Relaxed crystal structures

NaZr3N4 (R-3m), relaxed in r2SCAN:
{"group": "R-3m", "cell": {"a": 3.263, "c": 33.072}, "sites": [["Na", "3a", 0, 0, 0], ["Zr", "3b", 0, 0, 0.5], ["Zr", "6c", 0, 0, 0.2503], ["N", "6c", 0, 0, 0.127], ["N", "6c", 0, 0, 0.3864]]}

KZr2O2N (P-3m1), relaxed in r2SCAN:
{"group": "P-3m1", "cell": {"a": 3.253, "c": 8.834}, "sites": [["K", "1a", 0, 0, 0], ["O", "2d", "1/3", "2/3", 0.2177], ["Zr", "2d", "2/3", "1/3", 0.3578], ["N", "1b", 0, 0, 0.5]]}

K2Zr4O3N3 (P-3m1), relaxed in r2SCAN:
{"group": "P-3m1", "cell": {"a": 6.52, "c": 8.903}, "sites": [["K", "1a", 0, 0, 0], ["K", "3e", 0.5, 0, 0], ["N", "1b", 0, 0, 0.5], ["N", "3f", 0.5, 0, 0.5], ["N", "2d", "2/3", "1/3", 0.2249], ["O", "6i", 0.1654, 0.8346, 0.2212], ["Zr", "2d", "1/3", "2/3", 0.3575], ["Zr", "6i", 0.8291, 0.1709, 0.3519]]}

KZr2ON2 (P3m1), relaxed in r2SCAN:
{"group": "P3m1", "cell": {"a": 3.267, "c": 8.988}, "sites": [["K", "1a", 0, 0, 0], ["O", "1b", "1/3", "2/3", 0.2229], ["Zr", "1c", "2/3", "1/3", 0.3546], ["N", "1a", 0, 0, 0.4959], ["Zr", "1b", "1/3", "2/3", 0.6578], ["N", "1c", "2/3", "1/3", 0.7717]]}

KZr2O2N (P63/mmc), relaxed in r2SCAN:
{"group": "P6_3/mmc", "cell": {"a": 3.279, "c": 17.752}, "sites": [["K", "2a", 0, 0, 0], ["O", "4f", "1/3", "2/3", 0.1087], ["Zr", "4f", "2/3", "1/3", 0.1737], ["N", "2b", 0, 0, 0.25]]}

K3Zr8O8N4 (P-3m1), relaxed in r2SCAN:
{"group": "P-3m1", "cell": {"a": 6.467, "c": 8.929}, "sites": [["K", "3e", 0.5, 0, 0], ["N", "1b", 0, 0, 0.5], ["N", "3f", 0.5, 0, 0.5], ["O", "2d", "2/3", "1/3", 0.2208], ["O", "6i", 0.1693, 0.8307, 0.2249], ["Zr", "2d", "1/3", "2/3", 0.3583], ["Zr", "6i", 0.8347, 0.1653, 0.3551]]}

KZr3O2N2 (P63mc), relaxed in r2SCAN:
{"group": "P6_3mc", "cell": {"a": 3.224, "c": 23.292}, "sites": [["K", "2b", "1/3", "2/3", 0], ["O", "2a", 0, 0, 0.0805], ["Zr", "2b", "2/3", "1/3", 0.1354], ["N", "2a", 0, 0, 0.1947], ["Zr", "2b", "1/3", "2/3", 0.2487], ["N", "2b", "2/3", "1/3", 0.3071], ["Zr", "2a", 0, 0, 0.3626], ["O", "2b", "1/3", "2/3", 0.4148]]}

NaZr3O2N2 (R-3m), relaxed in r2SCAN:
{"group": "R-3m", "cell": {"a": 3.227, "c": 32.422}, "sites": [["Na", "3a", 0, 0, 0], ["Zr", "3b", 0, 0, 0.5], ["Zr", "6c", 0, 0, 0.2468], ["N", "6c", 0, 0, 0.1242], ["O", "6c", 0, 0, 0.3814]]}

NaZr3O2N2 (P63/mmc), relaxed in r2SCAN:
{"group": "P6_3/mmc", "cell": {"a": 3.203, "c": 21.909}, "sites": [["Na", "2a", 0, 0, 0], ["O", "4f", "1/3", "2/3", 0.0712], ["Zr", "4f", "2/3", "1/3", 0.1284], ["N", "4e", 0, 0, 0.1856], ["Zr", "2c", "1/3", "2/3", 0.25]]}

NaZr3O2N2 (R-3m), relaxed in PBEsol:
{"group": "R-3m", "cell": {"a": 3.205, "c": 32.355}, "sites": [["Na", "3a", 0, 0, 0], ["Zr", "3b", 0, 0, 0.5], ["Zr", "6c", 0, 0, 0.2465], ["N", "6c", 0, 0, 0.1248], ["O", "6c", 0, 0, 0.3817]]}

Ba2Zr6N9 (P-31m), relaxed in PBEsol:
{"group": "P-31m", "cell": {"a": 5.655, "c": 9.007}, "sites": [["Ba", "2c", "1/3", "2/3", 0], ["N", "1b", 0, 0, 0.5], ["N", "2d", "1/3", "2/3", 0.5], ["N", "6k", 0.34, 0, 0.2312], ["Zr", "6k", 0.6695, 0, 0.345]]}

Ba2Zr6N9 (P-31m), relaxed in r2SCAN:
{"group": "P-31m", "cell": {"a": 5.7, "c": 9.111}, "sites": [["Ba", "2c", "1/3", "2/3", 0], ["N", "1b", 0, 0, 0.5], ["N", "2d", "1/3", "2/3", 0.5], ["N", "6k", 0.3401, 0, 0.2338], ["Zr", "6k", 0.6696, 0, 0.3447]]}

Ba3Zr8N12 (P-3m1), relaxed in r2SCAN:
{"group": "P-3m1", "cell": {"a": 6.609, "c": 9.096}, "sites": [["Ba", "3e", 0.5, 0, 0], ["N", "1b", 0, 0, 0.5], ["N", "3f", 0.5, 0, 0.5], ["N", "2d", "2/3", "1/3", 0.228], ["N", "6i", 0.1688, 0.8312, 0.2351], ["Zr", "2d", "1/3", "2/3", 0.3486], ["Zr", "6i", 0.835, 0.165, 0.3442]]}

Ra2Zr6N9 (P-31m), relaxed in r2SCAN:
{"group": "P-31m", "cell": {"a": 5.723, "c": 9.277}, "sites": [["Ra", "2c", "1/3", "2/3", 0], ["N", "1b", 0, 0, 0.5], ["N", "2d", "1/3", "2/3", 0.5], ["N", "6k", 0.3396, 0, 0.2395], ["Zr", "6k", 0.6695, 0, 0.3477]]}

Ra2Zr6N9 (P-3), relaxed in r2SCAN:
{"group": "P-3", "cell": {"a": 5.669, "c": 13.855}, "sites": [["Ra", "2d", "1/3", "2/3", 0.178], ["N", "1b", 0, 0, 0.5], ["N", "2d", "1/3", "2/3", 0.5025], ["N", "6g", 0.333, -0.0107, 0.3265], ["Zr", "6g", 0.672, 0.007, 0.3965]]}

Ra2Zr6N9 (P21/c), relaxed in r2SCAN:
{"group": "P2_1/c", "cell": {"a": 9.655, "b": 9.837, "c": 5.713, "beta": 103.58}, "sites": [["Ra", "4e", -0.0035, 0.1348, 0.2219], ["N", "4e", 0.2413, 0.002, 0.0639], ["N", "4e", 0.2477, 0.3307, 0.0665], ["N", "4e", 0.2325, 0.6681, 0.0618], ["Zr", "4e", 0.3478, 0.003, 0.7701], ["Zr", "4e", 0.3581, 0.3322, 0.7709], ["Zr", "4e", 0.3436, 0.6649, 0.7729], ["N", "2d", 0.5, 0, 0.5], ["N", "4e", 0.504, 0.3334, 0.503]]}

Ra2Zr6N9 (P-1), relaxed in r2SCAN:
{"group": "P-1", "cell": {"a": 9.888, "b": 9.846, "c": 5.725, "alpha": 90.05, "beta": 105.94, "gamma": 99.27}, "sites": [["Ra", "2i", 0.0003, 0.1726, 0.2485], ["Ra", "2i", 0.0004, 0.3975, 0.7497], ["N", "2i", 0.249, -0.0393, 0.0463], ["N", "2i", 0.2346, 0.4551, 0.5412], ["N", "2i", 0.2423, 0.2913, 0.0453], ["N", "2i", 0.2506, 0.1267, 0.5461], ["N", "2i", 0.233, 0.6246, 0.041], ["N", "2i", 0.2397, 0.7917, 0.5455], ["Zr", "2i", 0.3511, -0.0216, 0.7586], ["Zr", "2i", 0.3471, 0.4745, 0.2653], ["Zr", "2i", 0.3514, 0.3092, 0.7644], ["Zr", "2i", 0.3535, 0.1427, 0.2595], ["Zr", "2i", 0.3453, 0.6422, 0.7642], ["Zr", "2i", 0.3476, 0.8098, 0.2627], ["N", "1f", 0.5, 0, 0.5], ["N", "1e", 0.5, 0.5, 0], ["N", "2i", 0.5028, 0.3356, 0.5022], ["N", "2i", 0.5022, 0.1694, 0.0021]]}

Ba2Zr6N9 (P-1), relaxed in r2SCAN:
{"group": "P-1", "cell": {"a": 9.724, "b": 9.83, "c": 5.712, "alpha": 90.02, "beta": 106.69, "gamma": 99.59}, "sites": [["Ba", "2i", -0.0002, 0.1846, 0.2494], ["Ba", "2i", 0.0001, 0.4014, 0.7498], ["N", "2i", 0.2437, -0.0421, 0.0389], ["N", "2i", 0.2272, 0.4532, 0.5343], ["N", "2i", 0.2357, 0.2903, 0.0393], ["N", "2i", 0.2446, 0.1257, 0.5384], ["N", "2i", 0.2262, 0.623, 0.0343], ["N", "2i", 0.2342, 0.7893, 0.54], ["Zr", "2i", 0.3474, -0.0226, 0.7538], ["Zr", "2i", 0.3444, 0.4736, 0.2621], ["Zr", "2i", 0.3476, 0.308, 0.7604], ["Zr", "2i", 0.3487, 0.141, 0.254], ["Zr", "2i", 0.3431, 0.6413, 0.7613], ["Zr", "2i", 0.3451, 0.8086, 0.2597], ["N", "1f", 0.5, 0, 0.5], ["N", "1e", 0.5, 0.5, 0], ["N", "2i", 0.5026, 0.3359, 0.5018], ["N", "2i", 0.5014, 0.1695, 0.0014]]}
